Relaxed surfaces of MnAu2 (I4/mmm)

Miller indices refer to the conventional cell with roughly a = 3.4 Å, c = 8.8 Å. A slab's termination, or an adsorbate's site, needn't be the most stable one. Unless it was free, the lattice is the bulk crystal's, which may come from another functional.

A (110) slab (10 Au and 5 Mn atoms, net moment 22.1 μB), relaxed in r2SCAN:
15
Lattice="4.7884 0 0 -2.3942 4.3801 0 0 0 23.8569" pbc="T T F"
Au 2.394 1.41 7.12
Au 0 2.97 7.12
Mn 0 0 7.153
Mn 2.394 0 9.515
Au 0 1.405 9.554
Au 2.394 2.975 9.554
Mn 0 0 11.928
Au 2.394 1.396 11.928
Au 0 2.984 11.928
Mn 2.394 0 14.342
Au 0 1.405 14.303
Au 2.394 2.975 14.303
Mn 0 0 16.704
Au 2.394 1.41 16.737
Au 0 2.97 16.737

A (112) slab (10 Au and 5 Mn atoms, net moment 21.8 μB), relaxed in r2SCAN:
15
Lattice="4.7884 0 0 0 4.9917 0 0 0 24.0306" pbc="T T F"
Au 0 2.633 7.324
Mn 2.394 3.926 7.888
Au 0 0.135 8.419
Au 2.394 1.469 9.115
Mn 0 2.706 9.961
Au 2.394 3.922 10.604
Au 0 0.313 11.329
Mn 2.394 1.547 12.015
Au 0 2.78 12.701
Au 2.394 4.163 13.427
Mn 0 0.388 14.069
Au 2.394 1.624 14.916
Au 0 2.958 15.612
Mn 2.394 4.159 16.143
Au 0 0.46 16.707

A (103) slab (10 Au and 5 Mn atoms, net moment 22.1 μB), relaxed in r2SCAN:
15
Lattice="3.3859 0 0 -1.693 6.7067 0 0 0 23.2094" pbc="T T F"
Au 0.001 3.749 7.087
Au 1.694 6.057 7.173
Mn 1.694 1.579 7.282
Mn 0 5.698 9.336
Au 0.001 1.164 9.425
Au 1.693 3.477 9.417
Au 1.693 5.362 11.494
Mn 0 3.157 11.605
Au 1.693 0.952 11.716
Au 1.693 2.837 13.792
Au -0.001 5.15 13.784
Mn 0 0.616 13.873
Mn 1.692 4.735 15.928
Au 1.692 0.257 16.036
Au -0.001 2.565 16.122

A (211) slab (28 Au and 14 Mn atoms, net moment 62.4 μB), relaxed in r2SCAN:
42
Lattice="4.9917 0 0 -1.8984 13.484 0 0 0 24.7248" pbc="T T F"
Mn 0.015 0.232 7.392
Au 2.545 1.374 7.75
Au -0.61 8.02 7.815
Au 0.024 2.755 8.124
Au 1.845 9.256 8.179
Mn 2.585 3.982 8.596
Mn -0.647 10.553 8.693
Au 1.882 11.923 8.938
Au 0.195 5.395 8.964
Au 2.679 6.551 9.462
Au -0.601 13.092 9.631
Mn 3.88 1.034 10.109
Mn 0.481 7.921 10.22
Au 1.478 2.376 10.624
Au 3.054 9.148 10.81
Au 3.928 3.702 11.015
Au 0.515 10.486 11.204
Mn 1.51 5.056 11.466
Mn 3.066 11.76 11.638
Au -0.846 6.411 12.016
Au 0.712 13.145 12.141
Au 0.085 0.866 12.584
Au 1.643 7.6 12.708
Mn 2.723 2.251 13.087
Mn -0.714 8.954 13.259
Au 0.282 3.525 13.52
Au 1.861 10.309 13.71
Au 2.734 4.863 13.914
Au -0.681 11.635 14.101
Mn 0.316 6.09 14.505
Mn 1.908 12.977 14.616
Au 1.397 0.919 15.094
Au 3.109 7.46 15.262
Au 3.907 2.088 15.787
Au 0.601 8.616 15.76
Mn 1.444 3.458 16.032
Mn 3.203 10.028 16.128
Au 3.943 4.755 16.546
Au 0.773 11.256 16.601
Au 1.407 5.991 16.91
Au -1.748 12.637 16.975
Mn 2.68 0.294 17.333
